Relaxed surfaces of SrZnO2 (Pnma)

Miller indices refer to the conventional cell with roughly a = 5.8 Å, b = 3.3 Å, c = 11.4 Å. A slab's termination, or an adsorbate's site, needn't be the most stable one. Unless it was free, the lattice is the bulk crystal's, which may come from another functional.

A (101) slab with H added as an adsorbate (1 H, 32 O, 16 Sr and 16 Zn atoms), relaxed in r2SCAN with the first 40 atoms held:
65
Lattice="6.6735 0 0 0 12.7375 0 0 0 24.9686" pbc="T T F"
Zn 0.834 4.337 6.793
Zn 4.171 4.337 6.793
O 2.503 3.363 7.057
O 5.839 3.363 7.057
Sr 0.834 10.843 7.175
Sr 4.171 10.843 7.175
O 0.834 6.052 7.45
O 4.171 6.052 7.45
O 2.503 12.553 7.471
O 5.839 12.553 7.471
O 2.503 9.027 7.598
O 5.839 9.027 7.598
Zn 0.834 7.909 7.788
Zn 4.171 7.909 7.788
Sr 0.834 1.67 8.088
Sr 4.171 1.67 8.088
Sr 2.503 5.667 9.249
Sr 5.839 5.667 9.249
Zn 2.503 12.127 9.431
Zn 5.839 12.127 9.431
O 0.834 11.091 9.707
O 4.171 11.091 9.707
O 0.834 7.514 9.85
O 4.171 7.514 9.85
O 2.503 1.199 10.05
O 5.839 1.199 10.05
O 0.834 3.915 10.145
O 4.171 3.915 10.145
Sr 2.503 9.289 10.439
Sr 5.839 9.289 10.439
Zn 2.503 3.059 10.705
Zn 5.839 3.059 10.705
Zn 0.834 7.021 11.764
Zn 4.171 7.021 11.764
Sr 0.834 0.792 12.03
Sr 4.171 0.792 12.03
O 2.503 6.166 12.324
O 5.839 6.166 12.324
O 0.834 8.881 12.418
O 4.171 8.881 12.418
O 5.85 2.61 12.631
O 2.484 2.646 12.672
O 2.5 11.737 12.772
O 5.84 11.733 12.759
Zn 0.834 10.685 13.044
Zn 4.168 10.689 13.044
Sr 4.187 4.462 13.155
Sr 0.824 4.506 13.377
Sr 2.503 8.334 14.345
Sr 5.835 8.362 14.371
Zn 2.496 2.046 14.61
Zn 5.826 2.126 14.651
O 0.827 1.025 14.843
O 4.167 0.988 14.831
O 0.829 10.224 14.997
O 4.172 10.234 14.993
O 5.677 3.963 15.104
O 0.828 6.521 15.227
O 2.785 3.893 15.337
O 4.158 6.661 15.324
Sr 2.5 11.893 15.337
Sr 5.839 11.928 15.309
H 3.718 3.81 15.636
Zn 5.797 5.705 15.799
Zn 2.496 5.816 16.02

A (101) slab with H added as an adsorbate (1 H, 32 O, 16 Sr and 16 Zn atoms), relaxed in r2SCAN with the first 40 atoms held:
65
Lattice="6.6735 0 0 0 12.7375 0 0 0 24.9686" pbc="T T F"
Zn 0.834 4.337 6.793
Zn 4.171 4.337 6.793
O 2.503 3.363 7.057
O 5.839 3.363 7.057
Sr 0.834 10.843 7.175
Sr 4.171 10.843 7.175
O 0.834 6.052 7.45
O 4.171 6.052 7.45
O 2.503 12.553 7.471
O 5.839 12.553 7.471
O 2.503 9.027 7.598
O 5.839 9.027 7.598
Zn 0.834 7.909 7.788
Zn 4.171 7.909 7.788
Sr 0.834 1.67 8.088
Sr 4.171 1.67 8.088
Sr 2.503 5.667 9.249
Sr 5.839 5.667 9.249
Zn 2.503 12.127 9.431
Zn 5.839 12.127 9.431
O 0.834 11.091 9.707
O 4.171 11.091 9.707
O 0.834 7.514 9.85
O 4.171 7.514 9.85
O 2.503 1.199 10.05
O 5.839 1.199 10.05
O 0.834 3.915 10.145
O 4.171 3.915 10.145
Sr 2.503 9.289 10.439
Sr 5.839 9.289 10.439
Zn 2.503 3.059 10.705
Zn 5.839 3.059 10.705
Zn 0.834 7.021 11.764
Zn 4.171 7.021 11.764
Sr 0.834 0.792 12.03
Sr 4.171 0.792 12.03
O 2.503 6.166 12.324
O 5.839 6.166 12.324
O 0.834 8.881 12.418
O 4.171 8.881 12.418
O 5.827 2.616 12.629
O 2.526 2.656 12.677
O 2.504 11.741 12.768
O 5.838 11.741 12.756
Zn 0.833 10.702 13.037
Zn 4.173 10.698 13.038
Sr 0.819 4.445 13.115
Sr 4.199 4.486 13.326
Sr 2.499 8.386 14.335
Sr 5.841 8.386 14.37
Zn 2.506 2.045 14.615
Zn 5.851 2.122 14.656
O 0.836 0.995 14.818
O 4.176 1.034 14.837
O 0.831 10.237 14.984
O 4.173 10.226 14.989
O 6.021 3.969 15.094
O 4.166 6.521 15.252
Sr 5.839 11.93 15.341
O 2.182 3.895 15.365
O 0.839 6.688 15.375
Sr 2.503 11.898 15.368
H 1.231 3.808 15.612
Zn 5.874 5.706 15.781
Zn 2.488 5.804 15.864

A (101) slab (32 O, 16 Sr and 16 Zn atoms), relaxed in r2SCAN with the first 40 atoms held:
64
Lattice="6.6735 0 0 0 12.7375 0 0 0 24.9686" pbc="T T F"
Zn 0.834 4.337 6.793
Zn 4.171 4.337 6.793
O 2.503 3.363 7.057
O 5.839 3.363 7.057
Sr 0.834 10.843 7.175
Sr 4.171 10.843 7.175
O 0.834 6.052 7.45
O 4.171 6.052 7.45
O 2.503 12.553 7.471
O 5.839 12.553 7.471
O 2.503 9.027 7.598
O 5.839 9.027 7.598
Zn 0.834 7.909 7.788
Zn 4.171 7.909 7.788
Sr 0.834 1.67 8.088
Sr 4.171 1.67 8.088
Sr 2.503 5.667 9.249
Sr 5.839 5.667 9.249
Zn 2.503 12.127 9.431
Zn 5.839 12.127 9.431
O 0.834 11.091 9.707
O 4.171 11.091 9.707
O 0.834 7.514 9.85
O 4.171 7.514 9.85
O 2.503 1.199 10.05
O 5.839 1.199 10.05
O 0.834 3.915 10.145
O 4.171 3.915 10.145
Sr 2.503 9.289 10.439
Sr 5.839 9.289 10.439
Zn 2.503 3.059 10.705
Zn 5.839 3.059 10.705
Zn 0.834 7.021 11.764
Zn 4.171 7.021 11.764
Sr 0.834 0.792 12.03
Sr 4.171 0.792 12.03
O 2.503 6.166 12.324
O 5.839 6.166 12.324
O 0.834 8.881 12.418
O 4.171 8.881 12.418
O 2.504 2.565 12.618
O 5.84 2.566 12.619
O 2.504 11.728 12.763
O 5.841 11.728 12.763
Zn 0.836 10.691 13.037
Zn 4.173 10.691 13.037
Sr 0.834 4.415 13.221
Sr 4.171 4.413 13.217
Sr 2.505 8.411 14.382
Sr 5.842 8.411 14.382
Zn 2.503 2.172 14.68
Zn 5.84 2.173 14.68
O 0.836 1.054 14.87
O 4.173 1.054 14.87
O 2.5 4.028 15.018
O 5.835 4.028 15.021
O 0.836 10.266 14.999
O 4.174 10.266 14.999
Sr 2.505 11.976 15.292
Sr 5.841 11.976 15.294
O 0.836 6.715 15.407
O 4.173 6.718 15.413
Zn 2.505 5.743 15.675
Zn 5.84 5.743 15.674

A (101) slab (32 O, 16 Sr and 16 Zn atoms), relaxed in HSE06+D4 with the first 40 atoms held:
64
Lattice="6.6735 0 0 0 12.7375 0 0 0 24.9686" pbc="T T F"
Zn 0.834 4.337 6.793
Zn 4.171 4.337 6.793
O 2.503 3.363 7.057
O 5.839 3.363 7.057
Sr 0.834 10.843 7.175
Sr 4.171 10.843 7.175
O 0.834 6.052 7.45
O 4.171 6.052 7.45
O 2.503 12.553 7.471
O 5.839 12.553 7.471
O 2.503 9.027 7.598
O 5.839 9.027 7.598
Zn 0.834 7.909 7.788
Zn 4.171 7.909 7.788
Sr 0.834 1.67 8.088
Sr 4.171 1.67 8.088
Sr 2.503 5.667 9.249
Sr 5.839 5.667 9.249
Zn 2.503 12.127 9.431
Zn 5.839 12.127 9.431
O 0.834 11.091 9.707
O 4.171 11.091 9.707
O 0.834 7.514 9.85
O 4.171 7.514 9.85
O 2.503 1.199 10.05
O 5.839 1.199 10.05
O 0.834 3.915 10.145
O 4.171 3.915 10.145
Sr 2.503 9.289 10.439
Sr 5.839 9.289 10.439
Zn 2.503 3.059 10.705
Zn 5.839 3.059 10.705
Zn 0.834 7.021 11.764
Zn 4.171 7.021 11.764
Sr 0.834 0.792 12.03
Sr 4.171 0.792 12.03
O 2.503 6.166 12.324
O 5.839 6.166 12.324
O 0.834 8.881 12.418
O 4.171 8.881 12.418
O 2.503 2.559 12.605
O 5.839 2.559 12.605
O 2.503 11.735 12.734
O 5.839 11.735 12.734
Zn 0.834 10.696 13.007
Zn 4.171 10.696 13.007
Sr 0.834 4.41 13.19
Sr 4.171 4.41 13.19
Sr 2.503 8.437 14.369
Sr 5.839 8.437 14.369
Zn 2.503 2.186 14.66
Zn 5.839 2.186 14.66
O 0.834 1.06 14.845
O 4.171 1.06 14.845
O 2.503 4.048 14.972
O 5.839 4.048 14.972
O 0.834 10.292 14.971
O 4.171 10.292 14.971
Sr 2.503 11.987 15.25
Sr 5.839 11.987 15.25
O 0.834 6.748 15.373
O 4.171 6.748 15.373
Zn 2.503 5.767 15.624
Zn 5.839 5.767 15.624

A (101) slab with H added as an adsorbate (1 H, 32 O, 16 Sr and 16 Zn atoms, net moment 1 μB), relaxed in HSE06+D4 with the first 40 atoms held:
65
Lattice="6.6735 0 0 0 12.7375 0 0 0 24.9686" pbc="T T F"
Zn 0.834 4.337 6.793
Zn 4.171 4.337 6.793
O 2.503 3.363 7.057
O 5.839 3.363 7.057
Sr 0.834 10.843 7.175
Sr 4.171 10.843 7.175
O 0.834 6.052 7.45
O 4.171 6.052 7.45
O 2.503 12.553 7.471
O 5.839 12.553 7.471
O 2.503 9.027 7.598
O 5.839 9.027 7.598
Zn 0.834 7.909 7.788
Zn 4.171 7.909 7.788
Sr 0.834 1.67 8.088
Sr 4.171 1.67 8.088
Sr 2.503 5.667 9.249
Sr 5.839 5.667 9.249
Zn 2.503 12.127 9.431
Zn 5.839 12.127 9.431
O 0.834 11.091 9.707
O 4.171 11.091 9.707
O 0.834 7.514 9.85
O 4.171 7.514 9.85
O 2.503 1.199 10.05
O 5.839 1.199 10.05
O 0.834 3.915 10.145
O 4.171 3.915 10.145
Sr 2.503 9.289 10.439
Sr 5.839 9.289 10.439
Zn 2.503 3.059 10.705
Zn 5.839 3.059 10.705
Zn 0.834 7.021 11.764
Zn 4.171 7.021 11.764
Sr 0.834 0.792 12.03
Sr 4.171 0.792 12.03
O 2.503 6.166 12.324
O 5.839 6.166 12.324
O 0.834 8.881 12.418
O 4.171 8.881 12.418
O 5.85 2.601 12.62
O 2.487 2.634 12.651
O 2.499 11.747 12.741
O 5.839 11.738 12.73
Zn 0.838 10.688 13.019
Zn 4.162 10.692 13.019
Sr 4.189 4.457 13.128
Sr 0.845 4.529 13.402
Sr 2.498 8.303 14.346
Sr 5.83 8.395 14.36
Zn 2.501 2.06 14.589
Zn 5.824 2.144 14.629
O 0.828 1.037 14.825
O 4.167 0.994 14.81
O 0.826 10.254 14.973
O 4.173 10.267 14.969
O 5.673 3.983 15.069
O 2.752 3.922 15.244
O 0.802 6.557 15.186
O 4.151 6.709 15.3
Sr 2.499 11.896 15.299
Sr 5.838 11.942 15.265
H 3.659 3.859 15.596
Zn 5.771 5.749 15.696
Zn 2.462 5.862 16.174
